Relaxed point defects in CaIn2As2 (P63/mmc)

Each is one defect in a periodic cell, named by the atoms that it adds and removes. Nearby atoms may have rearranged, and its site needn't be the most stable one. Unless it was free, the lattice is the bulk crystal's, which may come from another functional.

As in place of one In atom (As29Ca14In27, charge -1, atomic moments summing to 0.5 μB), loosely relaxed in r2SCAN+rVV10:
70
Lattice="8.3102 7.1968 0 -2.0775 10.7952 0 0 0 17.6954" pbc="T T T"
Ca 2.021 3.575 0.047
Ca 0.021 7.203 -0.001
Ca 4.145 7.197 0.012
Ca 8.274 7.253 0.02
Ca 2.069 10.803 0.012
Ca 4.184 14.388 0.022
Ca 6.26 10.786 0.05
As 0.043 2.353 1.806
As 2.066 5.999 1.791
As 6.2 5.979 1.813
As 4.151 9.602 1.809
As -0.051 9.655 1.818
As 2.054 13.191 1.849
As 6.294 13.232 1.794
In 0.02 4.711 2.981
In 4.119 4.812 3.042
In 2.065 8.429 3.021
In 6.3 8.425 2.975
In 4.206 12.019 2.999
In 6.223 15.616 3.042
As 0.988 11.424 3.341
In -0.019 4.818 5.77
In 4.135 4.802 5.824
In 2.042 8.401 5.797
In 6.207 8.403 5.763
In -0.062 12.033 5.751
In 4.129 12.014 5.78
In 6.225 15.601 5.823
As -0.051 2.42 7.026
As 2.045 6.001 7.043
As 6.21 6.016 7.03
As 4.126 9.608 7.003
As 2.06 13.204 7.044
As 6.214 13.199 7.034
As -0.025 9.606 7.051
Ca 2.052 3.603 8.822
Ca -0.027 7.201 8.837
Ca 4.131 7.211 8.82
Ca 8.291 7.211 8.827
Ca 2.054 10.805 8.817
Ca 6.201 10.808 8.83
Ca 4.137 14.407 8.827
As 4.136 4.807 10.646
As 4.135 12.005 10.648
As -0.02 4.805 10.66
As 2.062 8.401 10.652
As 6.21 8.401 10.653
As -0.016 12.004 10.652
As 6.211 15.602 10.657
In -0.028 2.404 11.874
In 2.057 6.005 11.882
In 6.2 6.002 11.884
In -0.024 9.604 11.87
In 4.128 9.61 11.872
In 2.053 13.207 11.877
In 6.203 13.203 11.882
In -0.018 2.402 14.656
In 2.071 5.994 14.669
In 6.205 5.993 14.672
In -0.018 9.605 14.653
In 4.141 9.613 14.656
In 2.066 13.197 14.661
In 6.214 13.205 14.671
As -0.007 4.803 15.873
As 4.145 4.782 15.911
As 2.075 8.408 15.874
As 6.214 8.4 15.867
As -0.009 11.997 15.868
As 4.147 12 15.892
As 6.232 15.608 15.893

As in place of one In atom (As29Ca14In27, charge -3, atomic moments summing to 0.5 μB), relaxed in r2SCAN+rVV10:
70
Lattice="8.3102 7.1968 0 -2.0775 10.7952 0 0 0 17.6954" pbc="T T T"
Ca -0.059 7.094 0.01
Ca 4.076 7.223 0.024
Ca 2.095 10.827 0.027
Ca 2.082 3.56 0.108
Ca 6.184 10.827 0.059
Ca 4.071 14.383 0.086
Ca 6.203 17.96 0.134
As 0.141 9.402 1.659
As -0.063 2.477 1.783
As 6.031 5.992 1.789
As 4.162 9.616 1.835
As 1.993 13.097 1.806
As 2.053 5.972 1.852
As 6.159 13.268 1.852
In 4.071 4.629 3.029
In -0.076 4.843 3.028
In 2.138 8.39 3.046
In 6.249 8.385 3.006
As -1.048 11.145 2.964
In 4.067 12.046 3.026
In 6.136 15.769 3.037
In 0.217 12.198 5.372
In 4.223 4.738 5.825
In 0.025 4.788 5.816
In 2.087 8.418 5.827
In 6.32 8.427 5.794
In 4.165 12.049 5.833
In 6.31 15.598 5.81
As 0.063 2.406 7.034
As 2.122 5.992 7.026
As 6.272 6.027 7.026
As 4.189 9.606 7.026
As 0.042 9.679 6.998
As 6.273 13.201 7.073
As 2.218 13.252 7.229
Ca 2.12 3.586 8.798
Ca 0.046 7.239 8.782
Ca 4.192 7.208 8.802
Ca -2.009 10.827 8.756
Ca 2.104 10.818 8.799
Ca 6.276 10.794 8.802
Ca 4.257 14.448 8.878
As 0.042 4.804 10.645
As 6.272 8.389 10.644
As 4.187 4.813 10.664
As 2.115 8.412 10.658
As 0.032 11.997 10.665
As 4.199 11.993 10.676
As 6.294 15.624 10.679
In 0.021 2.404 11.876
In 2.101 6.011 11.88
In 6.257 6.008 11.896
In 0.041 9.615 11.911
In 4.198 9.593 11.886
In 2.103 13.2 11.881
In 6.276 13.205 11.882
In -0.028 2.371 14.666
In 2.048 5.993 14.662
In 6.197 5.989 14.686
In -0.041 9.6 14.698
In 4.141 9.576 14.674
In 2.035 13.191 14.671
In 6.226 13.198 14.673
As -0.005 4.761 15.882
As 4.118 4.793 15.885
As 2.051 8.388 15.883
As 6.221 8.383 15.912
As -0.03 11.989 15.906
As 4.145 11.994 15.861
As 6.201 15.591 15.906
